Relaxed structures from a DFT study of RuO4 adsorbed on Ru(0001) precovered with 7.9 H per nm²

They can include metastable forms and reference structures, such as a clean host or a free molecule. Learned potentials proposed many of the starting structures, and made any amorphous part.

A slab (H8O4Ru65), relaxed in rev-vdW-DF2 with the first 32 atoms held:
77
Lattice="10.8425 0 0 -5.4212 9.3898 0 0 0 22.5" pbc="T T F"
Ru 0 1.565 6
Ru 2.711 1.565 6
Ru 5.421 1.565 6
Ru 8.132 1.565 6
Ru -1.355 3.912 6
Ru 1.355 3.912 6
Ru 4.066 3.912 6
Ru 6.777 3.912 6
Ru -2.711 6.26 6
Ru 0 6.26 6
Ru 2.711 6.26 6
Ru 5.421 6.26 6
Ru -4.066 8.607 6
Ru -1.355 8.607 6
Ru 1.355 8.607 6
Ru 4.066 8.607 6
Ru 1.355 0.783 8.138
Ru 4.066 0.783 8.138
Ru 6.777 0.783 8.138
Ru 9.487 0.783 8.138
Ru 0 3.13 8.138
Ru 2.711 3.13 8.138
Ru 5.421 3.13 8.138
Ru 8.132 3.13 8.138
Ru -1.355 5.477 8.138
Ru 1.355 5.477 8.138
Ru 4.066 5.477 8.138
Ru 6.777 5.477 8.138
Ru -2.711 7.825 8.138
Ru 0 7.825 8.138
Ru 2.711 7.825 8.138
Ru 5.421 7.825 8.138
Ru 2.709 1.56 10.241
Ru 1.346 3.918 10.22
Ru 4.07 3.916 10.241
Ru 0.015 1.547 10.272
Ru 5.413 1.57 10.291
Ru 8.136 1.558 10.258
Ru -1.358 3.903 10.281
Ru 6.77 3.911 10.252
Ru -2.712 6.261 10.285
Ru 0.007 6.267 10.281
Ru 2.734 6.255 10.272
Ru 5.413 6.262 10.261
Ru -4.071 8.613 10.261
Ru -1.358 8.614 10.252
Ru 1.363 8.608 10.258
Ru 4.073 8.604 10.258
Ru 6.811 0.763 12.318
Ru -0.006 3.148 12.323
Ru 8.141 3.141 12.341
Ru 1.337 5.474 12.322
Ru 6.776 5.473 12.348
Ru -2.707 7.828 12.348
Ru -0.005 7.812 12.341
Ru 4.1 0.67 12.419
Ru 1.387 0.831 12.398
Ru 9.475 0.792 12.389
Ru 2.552 3.221 12.4
Ru 5.536 3.157 12.419
Ru 4.039 5.426 12.398
Ru -1.365 5.483 12.36
Ru 2.697 7.831 12.389
Ru 5.435 7.817 12.385
H 0.014 0.006 13.399
H 9.466 2.342 13.417
H 8.127 4.677 13.425
H 4.068 7.027 13.4
H -1.342 7.055 13.425
H 1.35 7.063 13.417
H 6.763 7.05 13.422
H 2.741 9.372 13.445
O 1.799 2.106 13.928
O 3.142 4.431 13.928
O 4.229 0.625 14.348
Ru 3.881 2.454 14.328
O 5.638 3.067 14.348

A slab (H8O4Ru65), relaxed in rev-vdW-DF2 with the first 32 atoms held:
77
Lattice="10.8425 0 0 -5.4212 9.3898 0 0 0 22.5" pbc="T T F"
Ru 0 1.565 6
Ru 2.711 1.565 6
Ru 5.421 1.565 6
Ru 8.132 1.565 6
Ru -1.355 3.912 6
Ru 1.355 3.912 6
Ru 4.066 3.912 6
Ru 6.777 3.912 6
Ru -2.711 6.26 6
Ru 0 6.26 6
Ru 2.711 6.26 6
Ru 5.421 6.26 6
Ru -4.066 8.607 6
Ru -1.355 8.607 6
Ru 1.355 8.607 6
Ru 4.066 8.607 6
Ru 1.355 0.783 8.138
Ru 4.066 0.783 8.138
Ru 6.777 0.783 8.138
Ru 9.487 0.783 8.138
Ru 0 3.13 8.138
Ru 2.711 3.13 8.138
Ru 5.421 3.13 8.138
Ru 8.132 3.13 8.138
Ru -1.355 5.477 8.138
Ru 1.355 5.477 8.138
Ru 4.066 5.477 8.138
Ru 6.777 5.477 8.138
Ru -2.711 7.825 8.138
Ru 0 7.825 8.138
Ru 2.711 7.825 8.138
Ru 5.421 7.825 8.138
Ru 2.711 1.554 10.241
Ru 1.334 3.926 10.222
Ru 4.078 3.916 10.239
Ru 5.418 6.266 10.246
Ru -4.066 8.606 10.238
Ru 0.008 1.558 10.256
Ru 5.409 1.574 10.29
Ru 8.136 1.565 10.27
Ru -1.351 3.903 10.292
Ru 6.768 3.91 10.267
Ru -2.709 6.258 10.269
Ru 0.012 6.265 10.293
Ru 2.722 6.258 10.264
Ru -1.354 8.617 10.266
Ru 1.356 8.603 10.263
Ru 4.073 8.602 10.265
Ru 6.793 0.778 12.322
Ru 2.603 3.198 12.333
Ru 6.776 5.486 12.321
Ru -2.716 7.81 12.343
Ru 5.443 7.816 12.34
Ru 4.091 0.695 12.437
Ru 1.351 0.819 12.369
Ru 9.454 0.785 12.351
Ru 0.031 3.076 12.418
Ru 8.123 3.125 12.355
Ru 5.508 3.165 12.435
Ru -1.393 5.501 12.385
Ru 1.405 5.474 12.422
Ru 4.04 5.46 12.367
Ru 0 7.835 12.353
Ru 2.714 7.864 12.388
H -1.358 2.351 13.418
H -0.022 4.701 13.379
H 8.101 4.703 13.429
H -1.381 7.065 13.439
H 1.356 7.051 13.419
H 4.1 7.051 13.401
H -4.064 8.639 13.411
H 2.745 9.371 13.454
O 1.549 2.221 13.82
O 2.922 4.586 13.816
O 4.107 0.687 14.393
Ru 3.804 2.492 14.375
O 5.495 3.194 14.392

A slab (H8O4Ru65), relaxed in rev-vdW-DF2 with the first 32 atoms held:
77
Lattice="10.8425 0 0 -5.4212 9.3898 0 0 0 22.5" pbc="T T F"
Ru 0 1.565 6
Ru 2.711 1.565 6
Ru 5.421 1.565 6
Ru 8.132 1.565 6
Ru -1.355 3.912 6
Ru 1.355 3.912 6
Ru 4.066 3.912 6
Ru 6.777 3.912 6
Ru -2.711 6.26 6
Ru 0 6.26 6
Ru 2.711 6.26 6
Ru 5.421 6.26 6
Ru -4.066 8.607 6
Ru -1.355 8.607 6
Ru 1.355 8.607 6
Ru 4.066 8.607 6
Ru 1.355 0.783 8.138
Ru 4.066 0.783 8.138
Ru 6.777 0.783 8.138
Ru 9.487 0.783 8.138
Ru 0 3.13 8.138
Ru 2.711 3.13 8.138
Ru 5.421 3.13 8.138
Ru 8.132 3.13 8.138
Ru -1.355 5.477 8.138
Ru 1.355 5.477 8.138
Ru 4.066 5.477 8.138
Ru 6.777 5.477 8.138
Ru -2.711 7.825 8.138
Ru 0 7.825 8.138
Ru 2.711 7.825 8.138
Ru 5.421 7.825 8.138
Ru -0.002 1.558 10.248
Ru 1.351 3.909 10.246
Ru 4.067 3.912 10.243
Ru 6.787 3.92 10.236
Ru -4.068 8.6 10.233
Ru 2.717 1.56 10.275
Ru 5.401 1.576 10.273
Ru 8.14 1.561 10.263
Ru -1.359 3.909 10.258
Ru 2.729 6.249 10.273
Ru -2.714 6.264 10.262
Ru 0.008 6.263 10.278
Ru 5.399 6.257 10.268
Ru -1.357 8.626 10.271
Ru 1.357 8.609 10.266
Ru 4.073 8.601 10.261
Ru 6.771 0.748 12.318
Ru 8.152 3.141 12.326
Ru 1.332 5.518 12.341
Ru 6.779 5.488 12.313
Ru -2.712 7.818 12.34
Ru 5.445 7.837 12.349
Ru 1.297 0.799 12.379
Ru 9.438 0.772 12.356
Ru 0.049 3.079 12.419
Ru 5.563 3.144 12.355
Ru 2.619 3.2 12.44
Ru 4.041 5.394 12.407
Ru -1.391 5.499 12.374
Ru -0.014 7.848 12.351
Ru 2.719 7.814 12.384
Ru 4.079 0.721 12.481
H 9.474 2.342 13.406
H -2.726 4.722 13.421
H -0.033 4.689 13.384
H 4.109 7.001 13.392
H -1.387 7.061 13.435
H 1.369 7.058 13.425
H -4.061 8.607 13.437
H 2.728 9.369 13.437
O 1.356 2.253 13.752
O 3.258 4.273 14.095
O 5.984 2.886 14.28
Ru 4.189 2.597 14.424
O 3.78 0.829 14.453

A slab (H8O4Ru65), relaxed in rev-vdW-DF2 with the first 32 atoms held:
77
Lattice="10.8425 0 0 -5.4212 9.3898 0 0 0 22.5" pbc="T T F"
Ru 0 1.565 6
Ru 2.711 1.565 6
Ru 5.421 1.565 6
Ru 8.132 1.565 6
Ru -1.355 3.912 6
Ru 1.355 3.912 6
Ru 4.066 3.912 6
Ru 6.777 3.912 6
Ru -2.711 6.26 6
Ru 0 6.26 6
Ru 2.711 6.26 6
Ru 5.421 6.26 6
Ru -4.066 8.607 6
Ru -1.355 8.607 6
Ru 1.355 8.607 6
Ru 4.066 8.607 6
Ru 1.355 0.783 8.138
Ru 4.066 0.783 8.138
Ru 6.777 0.783 8.138
Ru 9.487 0.783 8.138
Ru 0 3.13 8.138
Ru 2.711 3.13 8.138
Ru 5.421 3.13 8.138
Ru 8.132 3.13 8.138
Ru -1.355 5.477 8.138
Ru 1.355 5.477 8.138
Ru 4.066 5.477 8.138
Ru 6.777 5.477 8.138
Ru -2.711 7.825 8.138
Ru 0 7.825 8.138
Ru 2.711 7.825 8.138
Ru 5.421 7.825 8.138
Ru 6.777 3.898 10.247
Ru 2.723 6.26 10.238
Ru -0.001 1.569 10.257
Ru 2.711 1.554 10.265
Ru 5.42 1.571 10.278
Ru 8.137 1.564 10.257
Ru -1.358 3.918 10.26
Ru 1.352 3.921 10.275
Ru 4.067 3.936 10.268
Ru 0.001 6.243 10.273
Ru 5.422 6.245 10.274
Ru -2.7 6.258 10.256
Ru -4.056 8.604 10.261
Ru -1.362 8.609 10.262
Ru 1.36 8.604 10.265
Ru 4.054 8.6 10.26
Ru 1.383 0.819 12.338
Ru 9.435 0.763 12.323
Ru 2.739 3.089 12.324
Ru 5.383 3.107 12.328
Ru -0.029 7.84 12.335
Ru 5.412 7.926 12.342
Ru 4.045 0.798 12.354
Ru 6.788 0.759 12.359
Ru 0.031 3.142 12.39
Ru 8.131 3.102 12.381
Ru 6.731 5.442 12.418
Ru -1.315 5.481 12.388
Ru 1.327 5.462 12.379
Ru -2.751 7.806 12.424
Ru 2.696 7.914 12.367
Ru 4.13 5.444 12.453
H 1.355 2.347 13.437
H 6.792 2.333 13.413
H 9.488 2.331 13.401
H -2.675 4.638 13.397
H -1.354 7.048 13.415
H -2.734 9.365 13.424
H 0.024 9.387 13.411
H -0.009 4.686 13.476
O 2.681 6.316 13.539
O 5.546 5.297 14.048
O 5.31 8.088 14.289
Ru 6.659 6.846 14.544
O -3.017 6.899 15.753
